Relaxed crystal structures

Sc2SiTe (I41/amd), relaxed in HSE06:
{"group": "I4_1/amd", "origin": 1, "cell": {"a": 5.68, "c": 11.425}, "sites": [["Si", "4a", 0, 0, 0], ["Te", "4b", 0, 0, 0.5], ["Sc", "8e", 0, 0, 0.2343]]}
